Relaxed surfaces of Ca2Sc2O5 (P-3m1)

Miller indices refer to the conventional cell with roughly a = 3.3 Å, c = 35.0 Å. A slab's termination, or an adsorbate's site, needn't be the most stable one. Unless it was free, the lattice is the bulk crystal's, which may come from another functional.

A (0001) slab with H2O added as an adsorbate (Ca18H2O46Sc18), relaxed in r2SCAN+rVV10 with the first 69 atoms held:
84
Lattice="0 5.7431 0 -4.9737 2.8716 0 0 0 48.1371" pbc="T T F"
O -1.658 0.957 6.177
O -3.316 3.829 6.177
O 0 3.829 6.177
Sc -3.316 1.914 6.845
Sc 0 1.914 6.845
Sc -1.658 4.786 6.845
O 0 0 8.261
O -1.658 2.872 8.261
O -3.316 5.743 8.261
Ca -1.658 0.957 9.63
Ca -3.316 3.829 9.63
Ca 0 3.829 9.63
O -3.316 1.914 11.026
O 0 1.914 11.026
O -1.658 4.786 11.026
Ca 0 0 12.422
Ca -1.658 2.872 12.422
Ca -3.316 5.743 12.422
O -1.658 0.957 13.791
O -3.316 3.829 13.791
O 0 3.829 13.791
Sc -3.316 1.914 15.209
Sc 0 1.914 15.209
Sc -1.658 4.786 15.209
O 0 0 15.859
O -1.658 2.872 15.859
O -3.316 5.743 15.859
O -1.658 0.957 18.004
O -3.316 3.829 18.004
O 0 3.829 18.004
Sc 0 0 18.639
Sc -1.658 2.872 18.639
Sc -3.316 5.743 18.639
O -3.316 1.914 20.055
O 0 1.914 20.055
O -1.658 4.786 20.055
Ca -1.658 0.957 21.423
Ca -3.316 3.829 21.423
Ca 0 3.829 21.423
O 0 0 22.819
O -1.658 2.872 22.819
O -3.316 5.743 22.819
Ca -3.316 1.914 24.214
Ca 0 1.914 24.214
Ca -1.658 4.786 24.214
O -1.658 0.957 25.582
O -3.316 3.829 25.582
O 0 3.829 25.582
Sc 0 0 26.998
Sc -1.658 2.872 26.998
Sc -3.316 5.743 26.998
O -3.316 1.914 27.633
O 0 1.914 27.633
O -1.658 4.786 27.633
O 0 0 29.778
O -1.658 2.872 29.778
O -3.316 5.743 29.778
Sc -1.658 0.957 30.428
Sc -3.316 3.829 30.428
Sc 0 3.829 30.428
O -3.316 1.914 31.846
O 0 1.914 31.846
O -1.658 4.786 31.846
Ca 0 0 33.215
Ca -1.658 2.872 33.215
Ca -3.316 5.743 33.215
O -1.658 0.957 34.611
O -3.316 3.829 34.611
O 0 3.829 34.611
Ca -3.315 1.931 36.007
Ca -4.961 4.778 36.007
Ca -1.672 4.777 36.007
O -1.641 2.862 37.373
O -0.018 5.73 37.379
O -3.314 5.765 37.379
Sc -1.656 0.956 38.718
Sc 0 3.827 38.718
Sc -3.332 3.838 38.987
O -0.054 1.944 39.452
O -1.606 4.815 39.474
O -3.316 7.596 39.475
O -3.171 3.739 41.337
H -3.05 2.779 41.358
H -2.283 4.119 41.376
